Relaxed structures from a DFT study of these cases:
- bulk polar (Pca21) Hf0.5Zr0.5O2; ordered alloy, at -2% biaxial strain in its (001) plane
- bulk bcc W; stress-free
- a shorted capacitor of polar (Pca21) Hf0.5Zr0.5O2 (001) between W(110) electrodes; 8 cation planes thick, ordered alloy, at -2% biaxial strain, bcc W strained to fit the film, abrupt single-domain model

They can include metastable forms, forms that only their symmetry keeps from distorting, and reference structures, such as a clean host or a free molecule. Many lattices were held, and may come from another functional. Learned potentials proposed many of the starting structures, and made any amorphous part.

A periodic stack of film and electrode (24 Hf, 96 O, 55 W and 24 Zr atoms), relaxed in r2SCAN+rVV10 with its third lattice vector free:
199
Lattice="5.1404 0 0 0.0045 14.8031 0 2.4839 2.217 32.2471" pbc="T T T"
Hf 4.998 9.808 0.057
O 3.298 0.903 0.647
O 0.729 6.5 0.571
O 3.307 10.757 0.637
O 0.73 1.524 0.752
O 3.355 5.861 0.756
O 0.795 11.377 0.825
O 1.375 8.81 1.142
O 3.917 13.312 1.15
O 3.907 3.449 1.182
O 1.318 3.966 1.18
O 3.953 8.431 1.218
O 1.332 13.812 1.167
Hf 5.308 2.563 2.507
Zr 2.742 4.817 2.536
Hf 5.307 7.462 2.493
Zr 2.717 9.808 2.515
Hf 5.312 12.46 2.519
Zr 2.73 14.742 2.487
O 4.472 0.879 3.207
O 1.905 1.628 3.203
O 4.484 5.801 3.23
O 1.906 6.542 3.158
O 4.46 10.757 3.199
O 1.888 11.484 3.242
O 1.192 8.844 3.742
O 3.81 3.475 3.787
O 1.214 3.925 3.784
O 3.791 8.424 3.761
O 3.792 13.368 3.761
O 1.216 13.81 3.77
Zr 2.396 2.555 5.095
Hf 4.971 4.831 5.087
Zr 2.401 7.49 5.068
Hf 4.965 9.774 5.06
Zr 2.4 12.434 5.089
Hf 4.966 14.71 5.069
O 3.223 0.842 5.737
O 3.222 5.776 5.724
O 3.232 10.713 5.733
O 0.644 1.607 5.761
O 0.654 6.539 5.754
O 0.649 11.472 5.76
O 3.921 8.411 6.34
O 1.331 8.863 6.333
O 3.923 13.35 6.346
O 1.326 13.799 6.345
O 3.915 3.48 6.357
O 1.327 3.927 6.355
Hf 5.306 2.575 7.643
Zr 2.737 4.856 7.648
Hf 5.314 7.515 7.634
Zr 2.743 9.782 7.64
Hf 5.31 12.438 7.635
Zr 2.739 14.716 7.644
O 4.486 0.868 8.314
O 1.916 1.641 8.28
O 4.495 5.805 8.304
O 1.917 6.58 8.286
O 4.49 10.733 8.316
O 1.921 11.507 8.275
O 3.812 3.49 8.916
O 1.22 3.938 8.915
O 3.816 8.414 8.918
O 1.225 8.874 8.921
O 3.812 13.35 8.911
O 1.222 13.8 8.912
Zr 2.398 2.567 10.2
Hf 4.968 4.85 10.198
Zr 2.396 7.51 10.218
Hf 4.964 9.767 10.208
Zr 2.398 12.425 10.203
Hf 4.967 14.704 10.193
O 3.213 0.837 10.836
O 3.211 5.774 10.827
O 3.212 10.696 10.841
O 5.775 11.49 10.848
O 5.776 1.62 10.852
O 5.781 6.563 10.871
O 3.907 3.487 11.476
O 1.322 3.937 11.47
O 3.911 8.408 11.499
O 1.319 8.877 11.507
O 3.912 13.345 11.473
O 1.319 13.8 11.473
Hf 5.304 2.576 12.735
Zr 2.735 4.863 12.763
Hf 5.322 7.517 12.78
Zr 2.751 9.789 12.789
Hf 5.309 12.434 12.75
Zr 2.739 14.708 12.755
O 1.947 11.544 13.346
O 1.913 1.642 13.365
O 4.524 5.77 13.38
O 1.948 6.609 13.383
O 4.53 10.695 13.391
O 4.495 15.663 13.402
O 3.819 3.469 14.047
O 1.23 3.929 14.022
O 3.816 13.337 14.034
O 1.216 13.815 14.042
O 3.843 8.4 14.076
O 1.25 8.888 14.108
Zr 2.389 2.51 15.292
Hf 4.967 4.811 15.28
Hf 4.962 9.783 15.343
Zr 2.368 12.478 15.311
Hf 4.94 14.719 15.307
Zr 2.406 7.529 15.356
O 3.167 10.703 15.813
O 3.229 5.769 15.851
O 5.774 6.571 15.892
O 5.759 11.525 15.865
O 3.148 15.572 15.872
O 5.729 1.623 15.97
O 1.319 3.847 16.57
O 3.893 13.321 16.622
O 6.377 13.858 16.649
O 3.854 3.516 16.652
O 3.87 8.502 16.654
O 6.42 8.816 16.789
Zr 2.658 4.864 17.831
Hf 5.185 7.393 17.814
Zr 2.705 9.947 17.844
Hf 5.31 12.456 17.846
Hf 5.268 2.639 17.856
Zr 2.762 14.527 17.937
O 4.695 10.57 18.215
O 2.129 11.89 18.17
O 5.838 5.528 18.266
O 3.242 6.747 18.303
O 4.059 15.967 18.37
O 1.472 16.069 18.758
W 5.866 5.296 20.288
W 3.12 6.715 20.326
W 4.828 10.625 20.292
W 2.089 12.066 20.284
W 6.448 2.623 20.444
W 4.003 16.083 20.42
W 3.596 3.966 20.464
W 4.374 13.369 20.466
W 6.664 14.719 20.466
W 5.411 8.011 20.605
W 2.543 9.356 20.603
W 2.117 4.65 22.633
W 5.843 12.692 22.639
W 2.573 1.937 22.671
W 4.933 3.302 22.654
W 4.45 5.973 22.669
W 6.783 7.299 22.699
W 3.972 8.683 22.716
W 6.304 10.059 22.696
W 3.507 11.373 22.675
W 3.024 14.049 22.66
W 5.378 15.406 22.682
W 6.322 2.615 24.902
W 3.504 3.949 24.88
W 5.843 5.298 24.884
W 3.047 6.653 24.895
W 5.377 8.005 24.92
W 2.567 9.341 24.925
W 4.913 10.698 24.916
W 2.116 12.044 24.899
W 4.451 13.386 24.906
W 6.778 14.717 24.916
W 3.983 16.068 24.91
W 4.89 3.267 27.119
W 2.121 4.617 27.105
W 4.439 5.958 27.104
W 6.755 7.325 27.137
W 3.49 11.347 27.139
W 5.832 12.69 27.147
W 2.563 1.929 27.174
W 3.966 8.675 27.17
W 6.303 9.999 27.184
W 3.048 14.067 27.173
W 5.382 15.397 27.163
W 5.796 5.197 29.237
W 3.055 6.669 29.247
W 6.27 2.676 29.307
W 7.302 12.038 29.336
W 4.549 13.314 29.257
W 3.412 3.93 29.435
W 5.369 7.89 29.445
W 2.494 9.177 29.44
W 4.889 10.523 29.422
W 3.956 16.145 29.425
W 6.778 14.619 29.482
O 3.81 11.961 30.714
O 6.55 10.736 30.829
O 5.757 16.133 30.818
O 3.131 5.48 30.962
O 5.665 6.373 30.985
O 3.038 15.278 31.057
Zr 4.831 4.77 32.175
Hf 7.416 7.027 32.16
Zr 4.962 9.637 32.235
Zr 4.858 14.614 32.165
Hf 7.441 16.947 32.196
